Relaxed structures from a DFT study of one Cl2 molecule in densified amorphous SiO2

They can include metastable forms, forms that only their symmetry keeps from distorting, and reference structures, such as a clean host or a free molecule. Many lattices were held, and may come from another functional. Learned potentials proposed many of the starting structures, and made any amorphous part.

A cell of the film with one added Cl2 (2 Cl, 80 O and 40 Si atoms), relaxed in r2SCAN+rVV10:
122
Lattice="11.6575 -0.2439 0.1905 -0.2482 11.7845 -0.1265 0.1936 -0.1264 11.6049" pbc="T T T"
O 1.269 5.664 0.224
O 7.508 7.876 0.244
O 2.939 9.911 0.213
Si 7.121 6.284 0.31
Si 1.692 10.908 0.283
O 4.462 2.868 0.389
Si 10.82 9.055 0.446
O 5.633 0.606 0.742
O 5.396 9.271 0.695
O 3.524 7.499 0.83
O 8.172 5.213 0.932
Si 9.751 4.922 1.044
Si 4.252 6.079 0.986
O -0.055 8.077 0.976
Si 3.886 9.028 1.155
O 10.297 3.404 1.292
O 5.832 6.19 1.313
Si 5.044 1.896 1.536
O 9.881 9.698 1.599
Cl 8.955 0.674 1.708
Si 1.653 5.37 1.782
O 1.457 11.182 1.839
O 3.262 5.277 2.003
O 0.192 1.503 2.057
O 1.094 3.908 2.141
Si 11.394 2.806 2.347
O 10.208 5.885 2.272
O 6.247 2.599 2.376
O 3.87 1.553 2.605
Si 11.272 7.072 2.558
O 0.984 6.516 2.74
O 3.697 9.305 2.744
Si 0.823 0.302 2.948
Si 10.067 9.721 3.216
O 10.653 8.216 3.557
O 11.114 10.878 3.669
O 10.696 2.976 3.764
Si 6.537 3.305 3.808
O 5.671 4.661 3.875
O 4.468 7.099 3.923
O 8.668 10.176 3.908
O 8.131 3.559 3.979
O 1.805 0.835 4.109
Si 3.312 1.416 4.134
Si 3.632 8.481 4.137
O 8.991 1.107 4.506
O 2.067 8.182 4.513
Si 9.358 2.683 4.579
Si 5.001 5.826 4.78
O 3.24 2.814 4.931
Si 8.251 11.425 4.877
O 4.331 0.455 4.958
O 6.152 2.326 5.044
O 6.638 11.549 4.984
O 4.344 9.329 5.329
O 1.024 4.127 5.433
O 3.669 5.245 5.517
Si 5.775 0.851 5.591
O 6.22 6.383 5.705
Si 2.624 4.023 5.8
Si 1.221 8.056 5.891
O 9.868 3.162 6.027
O 11.322 7.31 6.061
O 8.888 6.084 6.231
O 8.986 11.117 6.269
Si 11.355 3.592 6.566
O 1.412 9.525 6.575
Si 7.372 6.277 6.831
O 1.964 6.986 6.872
Si 4.755 9.357 6.889
Si 10.316 6.374 6.968
O 5.705 0.916 7.209
O 6.316 9.691 7.167
O 0.076 2.602 7.332
O 11.071 4.994 7.298
O 2.641 3.797 7.408
O 4.403 7.89 7.511
O 7.549 7.594 7.716
O 4.053 10.583 7.692
O 6.868 5.086 7.798
Si 9.08 11.371 7.848
Si 2.99 7.326 8.092
Si 1.356 9.686 8.195
Si 7.24 9.027 8.327
O 10.844 -0.005 8.406
Si 4.956 0.166 8.434
O 8.425 0.894 8.359
O 9.998 7.006 8.437
O 8.525 10.006 8.547
O 11.497 9.058 8.743
O 1.625 11.149 8.7
Si 11.396 1.485 8.827
Si 2.457 4.455 8.864
O 3.171 5.936 8.881
O 2.381 8.613 8.879
O 3.744 1.092 8.976
O 8.229 3.497 9.257
Si 6.968 4.487 9.284
O 0.935 4.626 9.397
O 1.1 1.682 9.485
Si 10.892 7.798 9.51
Si 2.331 0.666 9.629
Si 8.644 1.983 9.558
O 5.703 3.541 9.644
O 5.926 -0.126 9.704
O 10.246 2.147 9.749
O 6.489 8.767 9.742
O 3.119 3.453 9.942
O 0.451 7.113 9.855
O 7.09 5.669 10.383
Si 0.466 5.659 10.553
Si 4.502 3.686 10.71
O 7.763 1.414 10.802
O 10.12 8.382 10.815
Si 6.783 0.139 11.07
O 2.514 0.337 11.203
O 4.434 5.218 11.174
O 10.594 5.196 11.222
Si 6.845 9.041 11.306
O 0.522 10.141 11.277
O 7.396 10.577 11.291
Cl 10.268 0.134 11.747

A cell of the film with one added Cl2 (2 Cl, 80 O and 40 Si atoms), relaxed in r2SCAN+rVV10:
122
Lattice="11.6575 -0.2439 0.1905 -0.2482 11.7845 -0.1265 0.1936 -0.1264 11.6049" pbc="T T T"
O 1.194 5.736 0.231
O 7.458 7.874 0.205
O 2.777 9.881 0.24
Si 1.682 11.047 0.225
O 4.603 2.727 0.32
Si 7.051 6.295 0.292
Si 10.739 9.35 0.278
O 3.496 7.468 0.595
O 5.296 9.295 0.628
O 5.673 0.471 0.812
O -0.098 8.4 0.817
Si 4.19 6.06 0.942
Si 9.712 5.101 1.01
O 8.126 5.298 0.959
Si 3.79 8.97 1.081
O 5.761 6.223 1.285
O 10.165 3.592 1.372
O 9.712 9.989 1.354
Si 5.14 1.825 1.531
O 0.272 1.776 1.574
Si 1.556 5.595 1.812
O 1.466 11.397 1.767
O 3.162 5.425 2.039
O 10.198 6.182 2.124
O 6.356 2.549 2.326
Si 11.34 2.951 2.272
O 0.889 4.229 2.328
Si 11.233 7.401 2.399
O 3.945 1.6 2.594
O 0.953 6.884 2.618
Si 0.745 0.64 2.652
O 3.615 9.087 2.705
Si 9.952 10.045 2.969
O 10.863 11.361 3.246
O 10.609 8.575 3.36
O 10.684 2.614 3.679
O 1.656 1.303 3.817
Si 6.581 3.252 3.77
O 5.684 4.585 3.839
O 8.588 10.317 3.79
O 4.75 7.044 3.92
O 8.159 3.582 3.972
Si 3.24 1.559 4.058
Si 3.778 8.319 4.132
Cl 1.338 10.407 4.481
O 8.803 1.148 4.593
Si 9.354 2.65 4.555
O 2.35 7.744 4.67
Si 5.105 5.737 4.81
Si 8.067 11.447 4.836
O 6.446 11.475 4.813
O 3.264 2.928 4.892
O 4.143 0.534 4.97
O 6.12 2.272 4.977
O 4.433 9.295 5.26
Si 5.662 0.815 5.508
O 1.03 4.168 5.523
O 3.728 5.274 5.558
Si 2.649 4.071 5.835
O 6.311 6.168 5.806
O 9.926 3.255 5.926
Cl 0.26 11.288 5.895
O 11.517 7.258 6.037
Si 1.463 7.781 6.013
O 8.98 6.19 6.168
O 8.702 11.135 6.279
Si 11.343 3.634 6.625
O 1.918 9.16 6.766
Si 4.834 9.24 6.825
Si 7.503 6.15 6.884
Si 10.401 6.431 6.927
O 5.796 0.811 7.128
O 1.989 6.681 7.097
O 6.421 9.48 7.051
O 2.677 3.727 7.421
O 11.033 5.022 7.377
O 4.437 7.765 7.41
O 11.575 2.418 7.642
O 4.246 10.465 7.719
O 7.245 4.851 7.816
Si 8.985 11.339 7.84
O 7.524 7.396 7.888
Si 3.145 7.136 8.177
O 10.802 -0.055 8.257
O 10.046 7.177 8.322
Si 7.262 8.907 8.316
Si 1.681 9.48 8.34
Si 5.101 0.096 8.404
O 8.44 0.861 8.545
O 0.099 9.287 8.518
O 8.528 9.926 8.519
Si 11.41 1.365 8.839
O 1.951 10.941 8.838
O 3.875 1.048 8.851
Si 2.542 4.353 8.897
O 3.411 5.749 8.943
O 2.603 8.366 9.101
O 1.215 1.498 9.269
Si 7.118 4.374 9.347
O 1.03 4.618 9.431
Si 10.949 7.88 9.435
Si 2.503 0.604 9.562
O 8.38 3.4 9.591
O 5.781 3.487 9.6
O 6.04 -0.094 9.727
O 6.43 8.796 9.71
Si 8.764 1.859 9.808
O 0.406 7.108 9.817
O 3.176 3.29 9.939
O 10.375 1.83 10.002
O 7.069 5.628 10.375
Si 0.445 5.668 10.519
O 10.12 8.578 10.641
Si 4.576 3.563 10.678
Si 6.849 0.062 11.15
O 7.91 1.286 11.056
O 10.556 5.204 11.148
O 2.695 0.418 11.157
O 4.415 5.05 11.231
O 0.426 10.502 11.199
Si 6.783 9.023 11.284
O 7.456 10.498 11.335

A cell of the film with one added Cl2 (2 Cl, 80 O and 40 Si atoms), relaxed in r2SCAN+rVV10:
122
Lattice="11.6575 -0.2439 0.1905 -0.2482 11.7845 -0.1265 0.1936 -0.1264 11.6049" pbc="T T T"
Si 1.536 10.84 0.094
O 1.199 5.93 0.185
O 3.543 7.371 0.217
O 7.226 7.939 0.188
O 4.615 2.667 0.328
Si 10.495 9.232 0.32
Si 6.967 6.342 0.357
O 4.983 9.441 0.363
O 2.294 9.541 0.65
Si 4.18 6.041 0.855
O 11.238 7.967 1
Si 3.656 8.77 0.996
O 5.673 0.532 1.06
Si 9.638 5.135 1.125
O 8.081 5.461 1.095
O 1.779 0.17 1.375
O 10.008 3.589 1.412
O 5.694 6.245 1.365
O 9.563 9.889 1.473
Si 5.203 1.986 1.658
Si 1.538 5.642 1.739
O 11.563 1.56 2.044
O 3.138 5.484 1.967
O 0.883 4.228 2.118
O 6.477 2.693 2.382
Si 11.209 3.082 2.372
O 10.174 6.04 2.367
Si 11.16 7.315 2.478
Si 0.817 0.677 2.559
O 0.948 6.896 2.597
O 3.818 8.369 2.561
Cl 3.876 11.005 2.665
O 4.055 2.026 2.794
Si 10.036 9.987 3.038
O 11.224 11.077 3.198
O 10.643 8.512 3.456
Cl 2.308 10.368 3.71
O 1.758 1.24 3.758
O 10.701 3.168 3.878
Si 6.618 3.326 3.88
O 8.772 10.402 3.944
O 5.597 4.555 3.984
Si 3.275 1.667 4.174
O 8.158 3.729 4.177
Si 3.808 8.145 4.168
O 4.914 6.998 4.276
O 8.949 1.242 4.399
O 2.34 7.607 4.626
Si 9.375 2.779 4.676
O 6.546 11.585 4.837
Si 8.423 -0.179 4.977
O 4.212 0.683 5.119
O 6.219 2.327 5.089
O 3.088 2.919 5.126
Si 5.061 5.625 5.059
O 4.344 9.273 5.265
Si 5.752 0.882 5.615
O 0.898 4.167 5.742
O 3.6 5.268 5.675
O 11.421 6.868 5.742
Si 1.273 7.655 5.817
Si 2.514 4.101 6.018
O 9.877 3.023 6.186
O 6.199 5.866 6.17
O 8.88 6.117 6.179
O 1.223 9.199 6.335
O 8.74 11.462 6.343
Si 4.86 9.218 6.805
Si 11.248 3.575 6.874
Si 10.335 6.352 6.856
O 6.475 9.293 6.909
Si 7.51 6.02 7.064
O 1.845 6.775 7.057
O 5.932 0.829 7.232
O 4.35 7.783 7.414
O 10.838 4.985 7.546
O 2.616 3.835 7.598
O 4.421 10.467 7.763
Si 1.371 9.686 7.881
O 1.794 11.222 7.853
Si 9.001 11.411 7.92
O 11.606 2.454 7.958
O 7.503 4.718 8.009
O 7.556 7.304 8.038
Si 2.974 7.287 8.129
O 10.157 7.394 8.079
Si 7.284 8.867 8.256
O 10.809 -0.036 8.361
O 8.523 9.923 8.409
Si 5.171 0.128 8.484
O -0.032 9.579 8.64
O 2.386 8.695 8.703
O 8.444 0.833 8.801
O 3.867 1.041 8.811
Si 11.427 1.305 9.067
Si 2.456 4.49 9.052
O 3.17 5.983 9.063
Si 2.465 0.372 9.229
Si 10.877 8.026 9.365
O 1.224 1.339 9.53
Si 7.202 4.279 9.516
O 0.921 4.68 9.543
O 5.838 3.385 9.62
O 6.379 8.912 9.604
O 0.305 7.213 9.748
O 5.978 0.031 9.902
O 8.452 3.349 9.919
O 3.15 3.378 10.002
Si 8.807 1.793 10.08
O 10.413 1.714 10.27
O 2.519 11.267 10.417
O 7.066 5.577 10.474
Si 0.356 5.818 10.554
O 9.936 8.553 10.593
Si 4.604 3.494 10.667
O 4.563 4.982 11.203
Si 6.587 9.074 11.205
Si 6.785 0.097 11.334
O 7.909 1.259 11.311
O 10.508 5.339 11.293
O 0.192 10.392 11.313
O 7.337 10.49 11.429

A cell of the film with one added Cl2 (2 Cl, 80 O and 40 Si atoms), relaxed in r2SCAN+rVV10:
122
Lattice="11.7493 -0.0662 -0.1625 -0.0661 11.8733 -0.0341 -0.1629 -0.0379 11.2884" pbc="T T T"
O 8.016 5.238 -0.056
O 3.249 7.392 0.117
Si 2.045 6.318 0.246
O 4.855 9.507 0.18
O 2.366 9.909 0.231
O 0.644 7.159 0.296
Si 9.54 4.991 0.482
O 6.716 7.376 0.643
O 0.119 11.113 0.633
Si 3.485 8.861 0.725
Si 10.353 10.543 0.678
O 10.395 8.922 0.796
O 6.219 1.799 0.986
O 2.159 1.243 1.097
Si 11.182 7.54 1.128
O 10.135 6.317 1.184
O 6.435 11.132 1.328
O 9.398 3.792 1.531
O 2.203 5.343 1.534
O 9.893 11.418 1.968
Si 6.071 0.619 2.144
Si 6.8 7.489 2.246
O 3.432 8.613 2.348
O 11.694 1.596 2.422
Si 1.554 1.614 2.538
O 4.475 4.303 2.457
O 4.545 0.828 2.669
O 8.327 7.792 2.696
O 0.148 7.889 2.704
O 5.943 8.791 2.717
Si 2.874 4.502 2.751
O 2.154 3.062 2.947
O 6.264 6.135 2.947
Si 10.415 0.767 2.985
Si 8.811 3.389 2.975
O 7.196 3.674 3.031
O 9.168 1.809 3.124
Si 5.862 4.598 3.275
O 2.071 0.363 3.434
Si 4.519 9.02 3.485
O 6.849 0.389 3.57
Si 3.631 0.166 3.832
O 8.416 10.158 3.904
O 4.052 10.507 3.919
O 9.638 4.278 4.067
O 2.577 5.354 4.109
Si 8.649 8.566 4.084
Si -0.026 8.196 4.262
O 10.872 0.223 4.456
O 10.169 8.295 4.511
Si 7.379 11.187 4.595
O 0.856 9.494 4.692
O 5.368 4.341 4.793
O 4.82 8.19 4.868
O 0.56 6.937 5.054
O 7.567 7.995 5.164
O 3.662 0.943 5.261
O 0.419 4.414 5.295
Si 1.48 5.634 5.265
Si 10.601 4.031 5.355
O 6.316 10.237 5.403
O 10.493 2.477 5.689
Si 6.168 8.629 5.712
O 8.165 0.144 5.776
Si 11.203 1.047 5.827
O 1.04 1.383 6.223
O 7.516 4.499 6.161
Si 1.452 9.641 6.197
Si 5.905 4.332 6.299
Si 2.537 0.764 6.439
O 2.569 8.501 6.476
O 2.131 11.059 6.465
O 10.047 4.878 6.622
O 2.242 5.898 6.672
O 10.387 0.366 7.072
O 5.341 3.047 7.116
O 5.441 5.64 7.085
Si 8.759 0.529 7.203
Si 8.57 5.094 7.229
O 0.195 9.373 7.198
O 6.037 8.171 7.256
O 8.137 2.006 7.456
Si 2.559 7.25 7.514
Cl 4.905 10.856 7.515
O 8.417 6.669 7.579
O 3.251 1.442 7.729
Si 5.44 6.892 8.074
Si 4.197 2.68 8.22
O 3.18 3.959 8.322
O 3.897 7.164 8.382
O 8.768 9.231 8.413
O 8.114 11.615 8.457
O 8.239 4.316 8.625
O 10.68 7.511 8.595
O 1.445 7.56 8.638
Si 9.092 7.673 8.65
Si 0.191 8.555 8.598
Si 8.336 2.716 8.888
Cl 3.632 10.273 8.899
O 0.443 3.733 8.953
O 9.87 2.373 9.231
Si 1.995 3.984 9.418
O 6.179 6.545 9.467
Si 8.296 10.377 9.461
O 4.925 2.43 9.657
O 0.256 9.652 9.768
Si 11.058 3.213 9.883
O 1.496 0.16 10.085
O 7.412 2.16 10.084
O 8.565 7.365 10.142
O 1.997 5.35 10.237
O 6.953 9.868 10.224
O 2.397 2.701 10.329
O 5.566 0.08 10.386
Si 5.97 1.638 10.62
O 10.439 4.508 10.628
O 9.303 10.818 10.649
Si 7.242 6.601 10.677
Si 1.005 10.641 10.783
Si 1.46 1.55 10.929
O -0.004 2.23 11.066
Si 5.823 10.566 11.148

A cell of the film with one added Cl2 (2 Cl, 80 O and 40 Si atoms), relaxed in r2SCAN+rVV10:
122
Lattice="11.7493 -0.0662 -0.1625 -0.0661 11.8733 -0.0341 -0.1629 -0.0379 11.2884" pbc="T T T"
O 7.978 5.294 -0.022
O 4.9 9.44 -0.036
O 3.232 7.34 0.104
O 2.316 9.81 0.189
Si 2.006 6.316 0.364
O 0.607 7.17 0.439
Si 9.496 5.004 0.509
Si 3.532 8.835 0.616
O 6.944 7.539 0.684
Si 10.277 10.489 0.782
O 6.269 1.725 0.915
O 10.216 8.865 0.893
O 0.104 10.902 0.895
O 1.961 1.349 1.053
Si 11.108 7.542 1.249
O 10.111 6.274 1.298
O 6.341 11.046 1.299
O 9.344 3.767 1.517
O 2.159 5.434 1.713
O 9.779 11.437 2.005
Si 6.044 0.57 2.079
O 3.545 8.631 2.246
Si 6.886 7.534 2.291
O 4.501 0.838 2.538
O 11.601 1.628 2.458
Si 1.46 1.662 2.542
O 4.433 4.296 2.498
O 6.234 6.166 2.846
O 0.03 7.978 2.832
O 6.024 8.832 2.755
Si 2.847 4.519 2.855
O 8.371 7.745 2.908
Si 10.333 0.776 3.018
O 2.099 3.081 2.994
Si 8.773 3.401 2.982
O 7.162 3.713 3.055
O 9.09 1.817 3.168
Si 5.835 4.654 3.266
O 2.034 0.381 3.359
Si 4.558 9.06 3.435
O 6.782 0.368 3.525
Si 3.602 0.192 3.728
O 4.036 10.541 3.823
O 8.351 10.179 3.985
O 9.647 4.27 4.056
O 2.603 5.341 4.242
Si 8.628 8.608 4.257
Si -0.051 8.258 4.406
O 10.829 0.208 4.464
Si 7.299 11.232 4.625
O 10.156 8.386 4.727
O 5.335 4.516 4.797
O 0.891 9.522 4.839
O 4.789 8.271 4.859
O 3.663 0.986 5.148
O 0.576 6.979 5.141
O 0.417 4.446 5.325
O 7.495 8.107 5.319
Si 10.603 4.036 5.353
Si 1.477 5.662 5.359
O 6.196 10.365 5.472
O 10.545 2.48 5.691
O 8.126 0.217 5.758
Si 11.196 1.022 5.832
Si 6.072 8.765 5.778
O 7.526 4.587 6.065
O 1.053 1.251 6.216
Si 5.919 4.5 6.282
Si 1.578 9.674 6.307
Si 2.611 0.782 6.384
O 2.401 11.043 6.505
O 10.037 4.897 6.605
O 2.64 8.49 6.61
O 2.214 5.9 6.79
O 10.353 0.378 7.069
O 5.374 3.226 7.115
O 5.557 5.839 7.079
Si 8.724 0.537 7.203
Si 8.553 5.172 7.162
O 5.873 8.408 7.347
O 0.366 9.519 7.38
O 8.051 1.993 7.478
O 8.403 6.743 7.513
O 3.335 1.566 7.6
Si 2.579 7.236 7.642
Si 5.465 7.034 8.138
Si 4.282 2.744 8.217
O 10.751 7.426 8.385
O 8.938 9.235 8.433
O 8.155 11.562 8.442
O 3.292 4.023 8.486
O 8.159 4.404 8.545
O 3.913 7.133 8.512
Si 9.183 7.658 8.591
Si 0.21 8.541 8.666
Si 8.358 2.821 8.819
O 1.491 7.582 8.779
O 0.459 3.908 8.911
O 9.934 2.567 8.982
Cl 3.626 10.96 9.06
Si 2.002 3.97 9.46
O 6.255 6.723 9.506
Si 8.393 10.353 9.474
O 5.079 2.303 9.575
Si 11.033 3.385 9.79
O 0.052 9.488 9.95
O 7.578 2.323 10.134
O 2.243 2.51 10.128
O 8.737 7.287 10.095
O 6.221 -0.002 10.239
O 1.009 0.075 10.15
O 7.122 9.66 10.248
O 1.968 5.214 10.457
Si 6.194 1.594 10.551
O 10.358 4.612 10.59
Si 7.346 6.703 10.691
O 9.36 10.85 10.685
Cl 3.643 0.12 10.788
Si 1.212 1.522 10.873
Si 0.848 10.513 10.901
O -0.148 2.376 11.02
Si 5.975 10.465 11.071

A cell of the film with one added Cl2 (2 Cl, 80 O and 40 Si atoms), relaxed in r2SCAN+rVV10:
122
Lattice="11.7493 -0.0662 -0.1625 -0.0661 11.8733 -0.0341 -0.1629 -0.0379 11.2884" pbc="T T T"
O 7.965 5.236 -0.07
O 3.18 7.349 -0.014
O 2.495 9.937 0.042
Cl 3.781 0.747 0.155
Si 1.989 6.312 0.338
O 0.59 7.164 0.417
Si 3.597 8.828 0.449
Si 9.489 4.946 0.459
Cl 4.021 2.633 0.75
O 6.902 7.473 0.664
Si 10.38 10.476 0.83
O 6.627 1.535 0.863
O 1.329 1.637 0.939
O 10.245 8.857 0.949
O 0.22 10.819 0.9
O 10.106 6.228 1.23
O 6.155 10.933 1.219
Si 11.101 7.496 1.256
O 9.347 3.727 1.491
O 2.159 5.565 1.762
O 9.918 11.452 2.046
Si 6.243 0.466 2.069
O 3.692 8.655 2.071
Si 6.923 7.5 2.273
Si 1.411 1.779 2.509
O 4.422 4.428 2.452
O 4.88 0.962 2.819
O 11.627 1.699 2.814
O 6.126 8.831 2.756
Si 2.837 4.605 2.865
O 6.256 6.168 2.884
O 8.427 7.639 2.861
O 0.015 7.866 2.863
O 2.259 0.501 3.033
O 2.096 3.17 2.964
Si 8.775 3.384 2.962
O 7.156 3.703 3.017
Si 10.343 0.771 3.141
O 9.089 1.809 3.198
Si 5.843 4.655 3.255
Si 4.616 9.087 3.332
O 7.126 0.112 3.385
Si 3.716 0.25 3.692
O 4.058 10.559 3.7
O 9.648 4.262 4.029
O 8.542 9.989 4.066
O 2.626 5.335 4.292
Si 8.667 8.4 4.273
Si -0.049 8.154 4.44
O 10.758 0.142 4.589
Si 7.454 11.052 4.602
O 5.272 4.44 4.749
O 10.16 8.107 4.799
O 4.743 8.254 4.751
O 0.83 9.47 4.87
O 3.559 0.897 5.169
O 0.653 6.941 5.199
O 7.443 7.924 5.243
Si 10.572 4.028 5.351
O 0.397 4.423 5.357
Si 1.496 5.6 5.412
O 6.253 10.244 5.359
O 10.527 2.473 5.698
Si 6.047 8.659 5.685
O 8.175 0.038 5.797
Si 11.174 1.019 5.907
O 7.457 4.642 5.939
Si 5.86 4.463 6.234
O 1.036 1.213 6.292
Si 1.537 9.597 6.34
Si 2.584 0.689 6.455
O 9.944 4.922 6.557
O 2.607 8.411 6.61
O 2.341 10.963 6.605
O 2.244 5.802 6.839
O 5.484 5.792 7.044
O 5.324 3.178 7.05
Si 8.447 5.204 7.084
O 10.334 0.429 7.172
Si 8.694 0.489 7.231
O 5.844 8.344 7.263
O 7.89 1.899 7.392
O 0.322 9.406 7.407
O 8.367 6.767 7.506
O 3.383 1.433 7.656
Si 2.576 7.169 7.652
Si 5.445 6.995 8.101
Si 4.301 2.669 8.211
O 7.841 4.419 8.403
O 10.735 7.323 8.437
O 9.814 2.935 8.503
O 3.314 3.945 8.526
O 3.909 7.113 8.523
O 9.027 9.229 8.471
O 8.189 11.561 8.526
Si 8.22 2.86 8.64
Si 9.177 7.632 8.604
Si 0.201 8.433 8.696
O 0.441 4.073 8.801
O 1.475 7.466 8.789
Si 1.957 3.951 9.412
O 5.192 2.278 9.52
Si 10.927 3.443 9.506
O 6.246 6.702 9.468
Si 8.504 10.346 9.525
O 1.995 2.421 9.926
O 7.675 2.223 10.021
O 0.103 9.382 9.986
O 6.005 -0.066 10.113
O 1.083 -0.022 10.075
O 8.704 7.267 10.099
O 11.242 2.069 10.293
O 7.227 9.696 10.3
Si 6.288 1.498 10.482
O 10.333 4.543 10.532
O 1.971 5.098 10.534
Si 0.937 1.476 10.669
Si 7.319 6.651 10.666
O 9.483 10.85 10.722
O 4.738 9.344 10.935
Si 0.912 10.462 10.861
Si 5.942 10.427 10.957
